Relaxed structures from a DFT study of an NbOI2-type monolayer of NbOCl2; at +1% biaxial strain

They can include metastable forms, forms that only their symmetry keeps from distorting, and reference structures, such as a clean host or a free molecule. Many lattices were held, and may come from another functional.

A free-standing sheet (4 Cl, 2 Nb and 2 O atoms), relaxed in r2SCAN+rVV10:
8
Lattice="3.9042 0 0 0 6.747 0 0 0 18" pbc="T T F"
Cl 0.05 0 7.053
Cl 0.05 3.373 7.332
Nb 0.05 1.473 9
O 2.002 1.515 9
O 2.002 5.232 9
Nb 0.05 5.274 9
Cl 0.05 3.373 10.668
Cl 0.05 0 10.947

A free-standing sheet (4 Cl, 2 Nb and 2 O atoms), relaxed in r2SCAN+rVV10:
8
Lattice="3.9042 0 0 0 6.747 0 0 0 18" pbc="T T F"
Cl 0.013 0 7.089
Cl 3.886 3.373 7.371
Nb 0.177 1.473 9.033
O 1.979 1.52 9.033
O 1.979 5.227 9.033
Nb 0.177 5.274 9.033
Cl 3.886 3.374 10.695
Cl 0.013 0 10.977

A free-standing sheet (4 Cl, 2 Nb and 2 O atoms), relaxed in r2SCAN+rVV10:
8
Lattice="3.9042 0 0 0 6.747 0 0 0 18" pbc="T T F"
Cl 0.05 0 7.051
Cl 0.05 3.373 7.343
O 1.997 1.495 9
Nb 3.805 1.469 9
Nb 0.199 5.278 9
O 2.006 5.252 9
Cl 0.05 3.373 10.657
Cl 0.05 0 10.949

A free-standing sheet (4 Cl, 2 Nb and 2 O atoms), relaxed in r2SCAN+rVV10 while held at one point of the path of reversal:
8
Lattice="3.9042 0 0 0 6.747 0 0 0 18" pbc="T T F"
Cl 0.05 0 7.083
Cl 0.05 3.373 7.376
O 1.997 1.495 9.033
Nb 3.805 1.469 9.033
Nb 0.198 5.278 9.033
O 2.006 5.252 9.033
Cl 0.049 3.373 10.69
Cl 0.05 0 10.982

A free-standing sheet (4 Cl, 2 Nb and 2 O atoms), relaxed in r2SCAN with the lattice free:
8
Lattice="3.8808 0 0 0 6.7124 0 0 0 18" pbc="T T F"
Cl 0.016 0 7.05
Cl 3.869 3.356 7.324
Nb 0.163 1.468 9
O 1.971 1.521 9
Nb 0.163 5.244 9
O 1.971 5.191 9
Cl 3.869 3.356 10.676
Cl 0.016 0 10.95

A free-standing sheet (4 Cl, 2 Nb and 2 O atoms), relaxed in r2SCAN:
8
Lattice="3.9196 0 0 0 6.7796 0 0 0 18" pbc="T T F"
Cl 0.05 0 7.055
Cl 0.05 3.39 7.338
Nb 0.05 1.479 9
O 2.01 1.517 9
Nb 0.05 5.301 9
O 2.01 5.263 9
Cl 0.05 3.39 10.662
Cl 0.05 0 10.945

A free-standing sheet (4 Cl, 2 Nb and 2 O atoms), relaxed in r2SCAN:
8
Lattice="3.9196 0 0 0 6.7796 0 0 0 18" pbc="T T F"
Cl 0.012 0 7.091
Cl 3.9 3.39 7.377
Nb 0.186 1.479 9.033
O 1.982 1.522 9.033
Nb 0.186 5.301 9.033
O 1.982 5.257 9.033
Cl 3.9 3.39 10.689
Cl 0.012 0 10.974

A free-standing sheet (4 Cl, 2 Nb and 2 O atoms), relaxed in r2SCAN:
8
Lattice="3.9196 0 0 0 6.7796 0 0 0 18" pbc="T T F"
Cl 0.05 0 7.052
Cl 0.05 3.39 7.35
O 2.01 1.496 9
Nb 3.811 1.473 9
Nb 0.208 5.306 9
O 2.009 5.284 9
Cl 0.05 3.39 10.65
Cl 0.05 0 10.948

A free-standing sheet (4 Cl, 2 Nb and 2 O atoms), relaxed in r2SCAN while held at one point of the path of reversal:
8
Lattice="3.9196 0 0 0 6.7796 0 0 0 18" pbc="T T F"
Cl 0.05 0 7.085
Cl 0.05 3.39 7.383
O 2.01 1.496 9.032
Nb 3.812 1.473 9.033
Nb 0.208 5.306 9.033
O 2.009 5.284 9.033
Cl 0.05 3.39 10.683
Cl 0.05 0 10.98

A free-standing sheet (4 Cl, 2 Nb and 2 O atoms), relaxed in PBEsol:
8
Lattice="3.907 0 0 0 6.7169 0 0 0 18" pbc="T T F"
Cl 0.05 0 7.072
Cl 0.05 3.358 7.345
Nb 0.05 1.473 9
O 2.003 1.512 9
Nb 0.05 5.244 9
O 2.003 5.205 9
Cl 0.05 3.358 10.655
Cl 0.05 0 10.928

A free-standing sheet (4 Cl, 2 Nb and 2 O atoms), relaxed in PBEsol:
8
Lattice="3.907 0 0 0 6.7169 0 0 0 18" pbc="T T F"
Cl 0.013 0 7.109
Cl 3.885 3.358 7.386
Nb 0.178 1.473 9.033
O 1.983 1.518 9.033
Nb 0.178 5.244 9.033
O 1.983 5.2 9.033
Cl 3.885 3.359 10.68
Cl 0.013 0 10.956

A free-standing sheet (4 Cl, 2 Nb and 2 O atoms), relaxed in PBEsol:
8
Lattice="3.907 0 0 0 6.7169 0 0 0 18" pbc="T T F"
Cl 0.05 0 7.07
Cl 0.05 3.358 7.358
O 1.994 1.491 9
Nb 3.805 1.467 9
Nb 0.201 5.249 9
O 2.013 5.226 9
Cl 0.05 3.358 10.642
Cl 0.05 0 10.93

A free-standing sheet (4 Cl, 2 Nb and 2 O atoms), relaxed in PBEsol while held at one point of the path of reversal:
8
Lattice="3.907 0 0 0 6.7169 0 0 0 18" pbc="T T F"
Cl 0.05 0 7.103
Cl 0.05 3.359 7.391
O 1.994 1.49 9.032
Nb 3.805 1.467 9.033
Nb 0.201 5.25 9.033
O 2.012 5.226 9.033
Cl 0.049 3.358 10.675
Cl 0.05 0.001 10.963

A free-standing sheet (4 Cl, 2 Nb and 2 O atoms), relaxed in LDA:
8
Lattice="3.8593 0 0 0 6.6563 0 0 0 18" pbc="T T F"
Cl 0.049 0 7.081
Cl 0.049 3.328 7.35
Nb 0.049 1.463 9
O 1.979 1.509 9
O 1.979 5.147 9
Nb 0.049 5.194 9
Cl 0.049 3.328 10.65
Cl 0.049 0 10.919

A free-standing sheet (4 Cl, 2 Nb and 2 O atoms), relaxed in LDA:
8
Lattice="3.8593 0 0 0 6.6563 0 0 0 18" pbc="T T F"
Cl 0.018 0 7.117
Cl 3.85 3.328 7.388
Nb 0.145 1.463 9.033
O 1.972 1.512 9.033
O 1.972 5.145 9.032
Nb 0.146 5.193 9.033
Cl 3.85 3.328 10.678
Cl 0.018 0 10.948

A free-standing sheet (4 Cl, 2 Nb and 2 O atoms), relaxed in LDA:
8
Lattice="3.8593 0 0 0 6.6563 0 0 0 18" pbc="T T F"
Cl 0.049 0 7.08
Cl 0.049 3.328 7.359
O 1.961 1.492 9
Nb 3.795 1.459 9
Nb 0.163 5.197 9
O 1.997 5.164 9
Cl 0.049 3.328 10.641
Cl 0.049 0 10.92

A free-standing sheet (4 Cl, 2 Nb and 2 O atoms), relaxed in LDA while held at one point of the path of reversal:
8
Lattice="3.8593 0 0 0 6.6563 0 0 0 18" pbc="T T F"
Cl 0.049 0 7.113
Cl 0.049 3.328 7.391
O 1.961 1.494 9.032
Nb 3.794 1.459 9.033
Nb 0.163 5.196 9.033
O 1.997 5.164 9.034
Cl 0.049 3.328 10.674
Cl 0.049 0 10.952
